Relaxed surfaces of WB2Ni (Cmcm)

Miller indices refer to the conventional cell with roughly a = 3.2 Å, b = 13.9 Å, c = 3.2 Å. A slab's termination, or an adsorbate's site, needn't be the most stable one. Unless it was free, the lattice is the bulk crystal's, which may come from another functional.

A (131) slab (48 B, 24 Ni and 24 W atoms), relaxed in r2SCAN:
96
Lattice="4.5425 0 0 2.1636 15.6074 0 0 0 25.8882" pbc="T T F"
B 4.029 4.031 7.478
B 5.111 11.835 7.478
Ni 0.642 2.448 7.692
Ni 2.874 2.469 7.706
B 5.159 6.926 7.687
Ni 1.724 10.252 7.692
Ni 3.955 10.272 7.706
B 6.241 14.729 7.687
B 3.986 5.684 7.807
B 5.068 13.487 7.807
W 1.71 4.925 8.004
W 2.791 12.729 8.004
B 4.036 0.798 8.05
W 2.834 7.595 8.123
B 5.117 8.602 8.05
W 3.916 15.399 8.123
B 1.769 3.051 9.333
B 2.851 10.855 9.333
B 2.917 5.942 9.643
B 3.999 13.746 9.643
Ni 2.926 1.429 9.794
Ni 0.637 1.471 9.814
Ni 4.008 9.233 9.794
Ni 1.719 9.275 9.814
W 4.025 3.925 9.917
W 5.107 11.729 9.917
W 5.132 6.64 10.031
W 6.214 14.444 10.031
B 1.757 4.636 10.213
B 2.839 12.44 10.213
B 2.882 7.578 10.34
B 3.964 15.381 10.34
B 4.063 2.085 11.422
B 5.145 9.888 11.422
B 5.184 4.978 11.648
B 6.266 12.782 11.648
Ni 0.665 0.409 11.881
Ni 2.938 0.474 11.916
W 1.781 2.951 11.874
Ni 1.746 8.213 11.881
Ni 4.02 8.278 11.916
W 2.863 10.755 11.874
W 2.903 5.692 11.987
W 3.985 13.496 11.987
B 4.052 3.665 12.236
B 5.134 11.468 12.236
B 5.178 6.597 12.417
B 6.26 14.401 12.417
B 1.815 1.079 13.471
B 2.897 8.883 13.471
B 2.941 4.012 13.652
B 4.023 11.816 13.652
W 4.09 1.984 13.901
W 5.172 9.788 13.901
W 0.669 4.726 14.014
Ni 4.055 7.203 13.972
Ni 1.786 7.268 14.007
W 1.751 12.53 14.014
Ni 5.137 15.007 13.972
Ni 2.868 15.072 14.007
B 1.809 2.699 14.24
B 2.891 10.502 14.24
B 2.93 5.592 14.466
B 4.012 13.396 14.466
B 4.111 0.099 15.548
B 5.193 7.903 15.548
B 0.694 3.041 15.676
B 1.776 10.844 15.676
W 1.861 1.037 15.857
W 2.942 8.84 15.857
W 2.968 3.752 15.971
W 4.049 11.555 15.971
Ni 1.814 6.206 16.074
Ni 4.067 6.248 16.094
Ni 2.895 14.01 16.074
Ni 5.148 14.051 16.094
B 4.076 1.735 16.245
B 5.157 9.538 16.245
B 0.681 4.626 16.555
B 1.763 12.43 16.555
W 4.159 0.082 17.765
B 2.958 6.879 17.838
W 5.241 7.885 17.765
B 4.039 14.682 17.838
W 0.741 2.752 17.884
W 1.823 10.556 17.884
B 3.007 1.993 18.081
B 4.089 9.797 18.081
B 1.834 0.751 18.201
Ni 1.809 5.229 18.196
Ni 4.12 5.208 18.182
B 2.916 8.555 18.201
Ni 2.891 13.032 18.196
Ni 5.201 13.012 18.182
B 2.964 3.646 18.41
B 4.046 11.449 18.41

A (111) slab (40 B, 20 Ni and 20 W atoms, net moment 1.1 μB), relaxed in r2SCAN:
80
Lattice="4.5425 0 0 2.2354 14.2244 0 0 0 26.9236" pbc="T T F"
B 4.084 13.815 7.533
W 4.08 0.34 7.829
B 1.86 1.248 7.751
B 2.936 12.627 7.874
B 2.962 10.994 8.173
W 5.212 12.014 8.425
Ni 2.994 2.497 8.843
Ni 1.797 9.574 8.848
Ni 4.111 9.55 8.843
Ni 0.701 2.444 8.85
B 2.95 8.09 9.65
B 6.371 13.479 9.74
B 2.994 6.382 9.77
W 1.83 0.024 9.889
B 4.115 1.047 9.892
W 5.193 7.169 9.995
B 1.828 3.564 10.161
B 5.234 10.61 10.239
B 1.814 5.282 10.386
W 2.961 11.615 10.53
W 4.071 4.542 10.561
B 5.215 12.378 10.623
Ni 2.966 2.103 11.155
Ni 0.705 2.169 11.17
Ni 1.844 9.194 11.155
Ni 4.097 9.239 11.163
B 5.283 6.002 11.912
B 4.102 13.128 11.912
W 6.368 13.92 12.008
W 2.963 6.789 12.091
B 5.254 7.774 12.141
B 1.863 0.682 12.154
B 4.121 3.178 12.517
B 2.978 10.294 12.508
W 1.86 4.156 12.711
W 5.252 11.252 12.693
B 4.126 4.93 12.819
B 2.964 12.047 12.822
Ni 0.735 1.721 13.458
Ni 3.013 1.766 13.465
Ni 4.125 8.821 13.457
Ni 1.858 8.89 13.467
B 3.02 5.664 14.102
B 6.399 12.781 14.104
W 5.273 6.459 14.231
W 4.123 13.555 14.213
B 4.17 0.308 14.407
B 3.005 7.417 14.416
B 1.884 2.805 14.769
B 5.272 9.937 14.782
W 3.02 10.922 14.833
W 4.157 3.791 14.915
B 1.881 4.582 15.012
B 5.243 11.708 15.011
Ni 3.043 1.318 15.753
Ni 0.781 1.383 15.769
Ni 1.886 8.472 15.761
Ni 4.139 8.517 15.769
B 5.311 5.332 16.301
W 3.022 6.096 16.394
W 6.455 13.169 16.363
B 4.169 12.429 16.538
B 5.291 7.101 16.685
B 4.155 14.147 16.762
W 5.332 10.542 16.929
B 4.175 2.44 17.031
W 1.918 3.462 17.035
B 4.154 4.232 17.184
B 2.989 11.329 17.154
B 3.033 9.621 17.274
Ni 0.754 0.989 18.08
Ni 3.047 1.042 18.073
Ni 4.186 8.137 18.075
Ni 1.872 8.161 18.081
W 5.314 5.697 18.499
B 3.021 6.717 18.75
B 3.047 5.084 19.05
W 4.21 3.147 19.095
B 1.887 2.239 19.173
B 1.9 3.895 19.391

A (101) slab (40 B, 20 Ni and 20 W atoms), relaxed in r2SCAN:
80
Lattice="4.5425 0 0 0 14.0419 0 0 0 27.2303" pbc="T T F"
B 1.777 0.49 7.54
B 1.785 2.161 7.502
W 4.013 1.273 7.721
B 0.633 13.41 8.07
Ni 0.627 3.532 8.402
Ni 2.919 3.566 8.391
B 0.661 11.837 8.6
W 2.904 12.883 8.692
B 1.766 4.871 9.45
Ni 1.807 10.524 9.486
Ni 4.028 10.563 9.492
B 4.05 2.278 9.637
B 4.063 0.481 9.775
W 1.751 1.26 9.803
B 1.809 6.538 9.806
W 3.992 5.709 9.901
B 0.632 7.527 10.575
B 0.636 9.269 10.596
Ni 0.649 3.549 10.741
Ni 2.898 3.481 10.734
B 2.92 11.772 10.717
W 0.659 12.798 10.835
B 2.909 13.573 10.813
W 2.904 8.209 10.871
Ni 1.787 10.522 11.825
Ni 4.062 10.484 11.829
B 4.058 4.786 11.933
B 1.798 0.463 11.979
W 4.063 1.263 11.952
B 1.794 2.242 11.953
W 1.775 5.764 12.04
B 4.092 6.568 11.977
B 2.94 7.484 13.043
W 0.675 8.273 13.04
B 2.94 9.262 13.005
B 0.671 11.781 12.985
W 2.952 12.777 13.031
B 0.663 13.574 13.032
Ni 0.663 3.485 13.074
Ni 2.937 3.54 13.07
B 4.089 0.463 14.186
W 1.811 1.252 14.19
B 4.089 2.241 14.224
B 1.815 4.76 14.244
W 4.077 5.756 14.199
B 1.823 6.553 14.197
Ni 1.823 10.506 14.155
Ni 4.092 10.561 14.159
W 0.711 12.785 15.189
B 0.688 7.484 15.25
W 2.965 8.284 15.277
B 0.692 9.263 15.276
B 2.971 11.807 15.296
B 2.936 13.589 15.253
Ni 0.699 3.501 15.404
Ni 2.966 3.463 15.4
W 4.125 1.189 16.358
W 1.827 5.777 16.394
B 4.119 6.552 16.416
B 4.108 4.751 16.512
Ni 4.13 10.502 16.495
Ni 1.837 10.571 16.488
B 1.85 2.248 16.633
B 1.855 0.507 16.657
W 3.036 12.73 17.328
W 0.735 8.282 17.426
B 0.678 13.559 17.423
B 2.965 7.502 17.454
B 2.979 9.299 17.592
Ni 0.679 3.503 17.744
Ni 3 3.542 17.738
B 0.72 11.892 17.778
W 4.124 5.862 18.537
B 1.825 4.816 18.629
Ni 1.859 10.554 18.827
Ni 4.11 10.588 18.838
B 1.853 6.389 19.16
W 3.015 8.294 19.508
B 0.709 7.512 19.689
B 0.701 9.182 19.727

A (150) slab (40 B, 20 Ni and 20 W atoms), relaxed in r2SCAN:
80
Lattice="3.1865 0 0 0 21.4284 0 0 0 24.2329" pbc="T T F"
Ni 2.39 4.856 7.341
Ni 2.39 15.57 7.341
B 2.39 7.301 7.473
B 2.39 18.016 7.473
B 0.797 0.679 7.621
B 0.797 11.393 7.621
B 2.39 0.014 7.841
B 2.39 10.728 7.841
W 0.797 9.101 7.971
W 0.797 19.815 7.971
W 2.39 2.314 8.132
B 0.797 4.083 8.146
Ni 0.797 6.407 8.108
W 2.39 13.028 8.132
B 0.797 14.797 8.146
Ni 0.797 17.121 8.108
Ni 2.39 7.409 9.477
Ni 2.39 18.124 9.477
B 0.797 3.064 9.647
B 2.39 9.577 9.561
B 0.797 13.778 9.647
B 2.39 20.291 9.561
W 0.797 0.716 9.958
W 0.797 11.43 9.958
W 2.39 4.803 10.071
W 2.39 15.517 10.071
B 2.39 2.429 10.342
B 2.39 13.143 10.342
B 0.797 6.599 10.356
B 0.797 17.313 10.356
Ni 0.797 8.661 10.546
Ni 0.797 19.375 10.546
Ni 2.39 9.919 11.586
Ni 2.39 20.633 11.586
B 2.39 1.274 11.673
B 2.39 11.988 11.673
B 0.797 5.474 11.75
B 0.797 16.189 11.75
W 0.797 3.179 11.974
W 0.797 13.893 11.974
W 2.39 7.183 12.259
W 2.39 17.897 12.259
B 2.39 4.887 12.483
B 2.39 15.601 12.483
Ni 0.797 0.443 12.647
B 0.797 9.088 12.56
Ni 0.797 11.157 12.647
B 0.797 19.802 12.56
Ni 2.39 1.7 13.687
Ni 2.39 12.415 13.687
B 2.39 3.762 13.877
B 0.797 7.933 13.891
B 2.39 14.477 13.877
B 0.797 18.647 13.891
W 0.797 5.559 14.162
W 0.797 16.273 14.162
W 2.39 9.646 14.275
W 2.39 20.36 14.275
B 2.39 7.297 14.586
B 2.39 18.012 14.586
B 0.797 0.784 14.672
B 0.797 11.498 14.672
Ni 0.797 2.952 14.756
Ni 0.797 13.666 14.756
Ni 2.39 3.955 16.125
B 2.39 6.278 16.086
W 0.797 8.047 16.101
Ni 2.39 14.669 16.125
B 2.39 16.993 16.086
W 0.797 18.762 16.101
W 2.39 1.26 16.262
W 2.39 11.974 16.262
B 0.797 10.347 16.392
B 0.797 21.061 16.392
B 2.39 9.682 16.612
B 2.39 20.396 16.612
B 0.797 3.06 16.76
B 0.797 13.774 16.76
Ni 0.797 5.506 16.892
Ni 0.797 16.22 16.892
